Relaxed structures: amorphous Hf58Al36Zr6 oxide

A learned potential made each cell by melting and quenching, and DFT then relaxed it at 0 K.

A cell of the glass, with its volume free (Al12Hf20O62Zr2), relaxed in r2SCAN+rVV10:
96
Lattice="10.4903 0 0 0 10.4903 0 0 0 10.4903" pbc="T T T"
O 0.458 0.29 0.113
O 3.741 6.795 0.409
Al 7.002 3.481 0.5
O 1.55 8.507 0.495
Al 10.337 9.15 0.498
O 8.436 0.403 0.561
O 0.751 3.079 0.586
O 8.74 3.52 0.803
Hf 10.226 4.887 1.092
O 6.192 2.067 1.24
O 1.427 6.045 1.194
O 3.452 3.954 1.261
O 6.155 4.842 1.337
O 6.167 7.643 1.329
Al 2.275 2.606 1.364
O 2.723 0.898 1.455
O 3.861 8.855 2.127
O 8.778 5.881 2.213
O 9.744 8.965 2.184
Hf 2.281 7.466 2.303
O 6.521 10.215 2.303
Al 5.554 8.799 2.508
Hf 8.629 0.117 2.565
Hf 6.754 6.153 2.721
Al 3.031 10.299 2.769
O 10.245 1.187 2.976
O 0.242 4.407 3.009
Al 3.446 4.288 3.148
O 3.548 6.156 3.149
Hf 5.806 1.512 3.177
O 2.207 2.907 3.175
O 1.719 9.33 3.298
O 4.789 3.143 3.464
O 0.815 7.035 3.739
O 7.707 1.542 3.839
O 4.302 0.286 3.873
O 5.932 7.861 3.922
Zr 0.402 2.679 4.161
Zr 9.725 5.756 4.184
O 5.772 5.225 4.303
O 7.901 6.48 4.394
Hf 0.081 8.842 4.368
O 8.623 9.593 4.502
O 9.339 3.946 5.018
O 3.428 4.664 5.084
Hf 4.412 6.726 5.089
O 5.74 1.604 5.432
O 3.855 8.694 5.441
Hf 5.156 3.589 5.5
Hf 7.535 8.013 5.609
Al 4.762 10.296 5.593
Hf 7.827 0.845 5.802
O 9.894 1.426 5.802
O 9.686 7.433 5.754
O 1.218 3.156 6.005
O 0.927 9.667 5.955
O 6.454 9.757 5.953
O 5.98 6.879 6.384
O 2.966 6.631 6.553
O 7.837 2.484 6.923
Hf 9.708 3.422 6.938
Hf 2.403 4.646 6.902
O 3.718 0.155 6.977
O 3.773 3.072 7.001
O 6.077 4.335 7.106
O 0.414 5.15 7.097
Hf 2.502 8.789 7.064
Al 0.104 0.394 7.212
O 8.876 10.188 7.425
Al 6.736 5.912 7.718
O 7.94 7.56 7.659
O 8.416 5.035 7.848
Al 3.934 1.613 7.957
Hf 9.816 6.625 7.988
O 1.106 7.56 8.06
Al 6.698 2.962 8.207
O 10.299 1.981 8.325
O 1.436 10.23 8.251
O 5.644 1.491 8.433
Al 8.274 9.034 8.616
O 2.916 5.111 8.95
O 3.341 8.479 8.966
O 5.741 6.443 9.131
O 2.985 1.706 9.409
O 6.77 9.309 9.404
O 7.749 2.211 9.518
O 5.947 3.841 9.579
O 9.499 8.377 9.64
O 10.482 5.8 9.717
Hf 1.92 6.778 9.754
Hf 5.128 8.142 10.048
Hf 2.484 10.392 10.005
Hf 6.401 0.673 10.199
Hf 9.731 1.888 10.258
Hf 4.495 4.973 10.332
O 4.64 10.158 10.435

A cell of the glass, with its volume free (Al14Hf21O67Zr2), relaxed in r2SCAN+rVV10:
104
Lattice="10.6793 0 0 0 10.6793 0 0 0 10.6793" pbc="T T T"
O 8.058 1.573 0.273
Hf 9.066 6.027 0.29
O 2.243 6.433 0.329
Hf 1.886 0.109 0.392
Al 5.615 4.102 0.465
O 5.079 5.749 0.457
O 8.5 9.512 0.498
Hf 9.965 2.289 0.621
O 4.508 2.755 0.803
O 4.85 8.236 1.01
O 1.336 8.871 1.032
Al 10.167 9.197 0.956
O 10.576 0.394 1.052
O 0.642 3.917 1.173
O 7.434 7.109 1.155
O 6.332 10.476 1.191
O 6.663 3.684 1.821
Hf 3.759 6.622 1.876
Hf 7.096 1.53 2.033
O 3.189 4.598 2.093
O 9.159 5.548 2.292
Hf 4.645 9.871 2.258
Zr 7.721 8.761 2.415
O 2.654 10.574 2.361
O 8.995 2.604 2.459
Al 4.042 2.956 2.509
O 9.781 8.394 2.509
Al 1.644 3.985 2.61
O 5.124 1.329 2.828
O 2.375 2.385 2.845
Al 1.775 8.716 2.775
O 1.292 6.996 2.926
O 8.257 0.094 2.994
O 3.468 8.325 3.045
O 5.081 6.087 3.182
Hf 7.998 4.261 3.363
Zr 10.239 6.617 3.724
O 6.045 9.353 3.716
Hf 1.973 0.893 4.118
O 1.11 4.673 4.075
O 1.049 9.657 4.127
O 0.115 1.724 4.151
O 7.174 2.255 4.179
O 4.62 3.406 4.175
O 8.144 7.816 4.23
Hf 8.893 1.179 4.519
Al 5.367 1.806 4.564
O 9.436 4.557 4.717
O 3.81 0.759 4.946
O 6.996 5.134 4.885
Hf 4.941 5.301 4.931
Hf 0.374 3.428 5.439
O 0.334 7.23 5.605
O 5.485 7.233 5.649
Hf 6.843 8.692 5.553
Al 0.848 8.925 5.692
O 2.02 2.241 5.836
O 8.426 10.429 5.858
O 5.538 1.785 6.301
O 3.45 5.77 6.26
O 9.591 2.195 6.362
O 2.421 8.816 6.419
Al 3.615 1.669 6.541
Al 7.289 5.51 6.619
O 0.495 10.272 6.814
O 5.698 4.666 6.924
O 7.878 7.214 6.852
Hf 4.058 7.792 7.048
O 5.337 9.39 7.029
O 0.346 4.655 7.084
Al 0.819 6.362 7.125
Hf 9.491 0.552 7.591
O 8.038 4.207 7.593
O 3.924 2.968 7.74
O 3.211 0.562 7.903
Hf 6.335 2.724 7.871
Al 2.023 9.93 7.853
O 10.555 7.506 8.106
Hf 3.948 5.002 8.151
O 2.25 6.524 8.188
O 7.797 1.37 8.303
Al 8.809 7.817 8.27
O 8.656 9.576 8.524
Hf 9.74 3.858 8.552
O 4.999 6.697 8.563
O 3.293 8.838 8.764
Al 4.607 10.158 8.806
O 5.503 1.119 9.071
O 10.2 2.004 9.104
O 5.599 3.815 9.419
O 7.931 6.737 9.4
O 1.078 9.812 9.382
O 5.993 9.192 9.503
O 0.16 5.314 9.648
Hf 3.695 2.182 9.706
O 2.876 4.159 9.665
Hf 1.351 7.703 9.722
Hf 7.359 10.617 9.901
Hf 6.046 7.325 10.27
O 1.808 1.954 10.432
O 8.88 4.036 10.405
O 3.791 0.11 10.508
Al 1.587 4.825 10.609
O 10.212 7.631 10.654
